Relaxed structures from a DFT study of F on O's site next to Zn on Al's site in Al2O3 (R-3c)

They can include metastable forms, forms that only their symmetry keeps from distorting, and reference structures, such as a clean host or a free molecule. Many lattices were held, and may come from another functional. Learned potentials proposed many of the starting structures, and made any amorphous part.

A supercell with the defect (75 Al, 1 F, 113 O and 1 Zn atoms), relaxed in r2SCAN:
190
Lattice="4.7596 10.9917 -4.3321 7.1393 -9.6178 -4.3321 -11.8989 -1.374 -4.3321" pbc="T T T"
Al -0.004 0 -11.071
Al -0.003 -2.747 -10.591
Al -2.381 1.373 -10.592
Al 2.369 1.372 -10.581
O -3.107 2.864 -9.754
O -3.102 5.394 -9.76
O -3.104 -5.388 -9.742
O -0.915 -4.122 -9.744
O -3.105 -2.864 -9.748
O 1.651 -2.857 -9.748
O -0.73 -1.264 -9.747
O 4.031 -1.258 -9.745
O -3.299 0 -9.743
O 1.453 -0.001 -9.742
O 6.216 0.005 -9.748
O -0.734 1.261 -9.748
O 4.032 1.267 -9.75
O 1.645 2.859 -9.736
O -0.921 4.122 -9.749
Al -4.758 -5.498 -8.909
Al 0.006 -5.499 -8.905
Al -2.376 -1.383 -8.906
Al 2.38 -1.372 -8.904
Al 7.142 -1.37 -8.903
Al -0.002 2.743 -8.906
Al 4.755 2.749 -8.899
Al -4.758 2.768 -8.943
Al -2.383 6.88 -8.912
Al -4.761 -8.245 -8.424
Al -2.376 -4.129 -8.42
Al 2.384 -4.121 -8.424
Al -4.739 -0.01 -8.428
Al -0.002 -0.004 -8.424
Al 4.756 0 -8.422
Al 9.521 -0.002 -8.417
Al -2.356 4.139 -8.436
Al 2.375 4.121 -8.416
Al -4.76 8.251 -8.425
O -3.849 -9.622 -7.579
O -6.413 -8.357 -7.582
O -4.035 -6.758 -7.577
O 0.736 -6.788 -7.597
O -6.216 -5.5 -7.584
O -1.457 -5.492 -7.56
O 3.298 -5.5 -7.583
O -4.029 -4.235 -7.58
O 0.734 -4.244 -7.583
O 5.474 -4.228 -7.584
O -6.412 -2.67 -7.574
O -1.643 -2.643 -7.581
O 3.107 -2.634 -7.581
O 7.87 -2.631 -7.581
O -3.82 -1.385 -7.583
O 0.921 -1.377 -7.582
O 5.681 -1.374 -7.586
O 10.442 -1.376 -7.579
O -6.336 -0.225 -7.593
O -1.651 -0.115 -7.579
O 3.106 -0.107 -7.579
O 7.87 -0.11 -7.586
O -4.029 1.494 -7.57
O 0.721 1.481 -7.588
O 5.484 1.485 -7.58
O 10.245 1.484 -7.579
O -1.461 2.748 -7.586
O 3.3 2.749 -7.578
O 8.057 2.746 -7.578
O -6.113 2.863 -7.605
O 0.721 4.013 -7.585
O 5.488 4.009 -7.578
O -3.983 4.061 -7.594
O -6.403 5.627 -7.586
O -1.642 5.623 -7.586
O 3.112 5.604 -7.576
O -3.832 6.886 -7.584
O 0.927 6.864 -7.577
O -6.412 8.139 -7.582
O -1.648 8.143 -7.581
O -4.043 9.726 -7.562
O -1.69 -8.357 -7.55
Zn -7.196 1.388 -6.997
Al -7.14 -6.869 -6.748
Al -2.393 -6.861 -6.724
Al 2.377 -6.875 -6.741
Al 0.005 -2.754 -6.741
Al 9.522 -2.757 -6.736
Al -4.764 -2.749 -6.745
Al 4.758 -2.744 -6.738
Al -2.375 1.369 -6.74
Al 2.37 1.379 -6.741
Al 7.134 1.367 -6.739
Al -4.754 5.53 -6.744
Al 0.001 5.496 -6.736
Al 4.766 5.498 -6.74
Al -2.381 9.628 -6.745
Al -4.762 -5.494 -6.261
Al -0.005 -5.5 -6.257
Al 4.756 -5.495 -6.257
Al -2.376 -1.385 -6.261
Al 2.38 -1.372 -6.257
Al 7.144 -1.381 -6.261
Al 4.753 2.747 -6.251
Al -4.699 2.84 -6.344
Al -0.013 2.751 -6.267
Al -2.374 6.88 -6.258
Al 2.382 6.866 -6.254
Al 7.144 6.885 -6.27
Al 2.381 -9.612 -6.224
Al -7.134 -1.34 -6.243
Al -9.499 2.734 -6.247
O 4.032 -9.731 -5.409
O 1.649 -8.132 -5.408
O 6.405 -8.132 -5.417
O -0.923 -6.871 -5.411
O 3.834 -6.873 -5.417
O -3.112 -5.607 -5.409
O 1.647 -5.612 -5.421
O 6.402 -5.609 -5.41
O -5.486 -4.009 -5.412
O -0.725 -4.012 -5.414
O 4.026 -4.011 -5.417
O -3.298 -2.752 -5.411
O 6.218 -2.754 -5.421
O -8.06 -2.739 -5.415
O 1.458 -2.748 -5.421
O -10.254 -1.484 -5.416
O -5.471 -1.477 -5.402
O -0.731 -1.489 -5.416
O 4.031 -1.485 -5.415
O -3.111 0.102 -5.408
O 1.642 0.108 -5.416
O 6.42 0.101 -5.435
O -10.449 1.372 -5.407
F -5.506 1.393 -5.354
O -0.933 1.372 -5.418
O 3.836 1.377 -5.402
O -7.871 2.646 -5.35
O -3.111 2.644 -5.422
O 1.626 2.634 -5.448
O 6.408 2.636 -5.409
O -5.473 4.231 -5.418
O -0.739 4.239 -5.424
O 4.033 4.231 -5.397
O -3.299 5.507 -5.415
O 1.454 5.499 -5.416
O 6.225 5.515 -5.444
O -0.728 6.765 -5.415
O 4.033 6.763 -5.413
O 1.656 8.353 -5.411
O 6.413 8.362 -5.418
O 3.838 9.62 -5.414
O -7.85 0.083 -5.328
Al 4.761 -8.243 -4.572
Al -2.373 -4.124 -4.571
Al 2.376 -4.123 -4.58
Al -9.53 -0.011 -4.57
Al -0.011 -0.006 -4.573
Al 4.776 -0.01 -4.564
Al -2.38 4.129 -4.572
Al 2.346 4.116 -4.573
Al 4.765 8.252 -4.573
Al -4.696 -0.079 -4.491
Al 2.379 -6.87 -4.091
Al -4.758 -2.775 -4.091
Al 4.759 -2.755 -4.09
Al 0.002 -2.747 -4.092
Al -7.24 1.371 -4.083
Al -2.371 1.379 -4.089
Al 2.348 1.36 -4.104
Al -0.014 5.508 -4.087
Al 4.762 5.517 -4.094
O 3.111 -5.382 -3.259
O 0.922 -4.119 -3.258
O 3.105 -2.856 -3.254
O 0.729 -1.262 -3.25
O -6.203 0.023 -3.266
O 0.7 1.255 -3.256
O -1.656 2.863 -3.251
O 2.92 2.873 -3.291
O -1.647 -2.863 -3.246
O -4.026 -1.288 -3.226
O -1.468 -0.008 -3.25
O 3.302 0.016 -3.241
O -4.018 1.248 -3.241
O 0.875 4.155 -3.244
O 3.118 5.38 -3.239
Al -2.37 -1.383 -2.394
Al 2.387 -1.364 -2.408
Al 0.001 2.76 -2.411
Al -0.004 0.005 -1.929
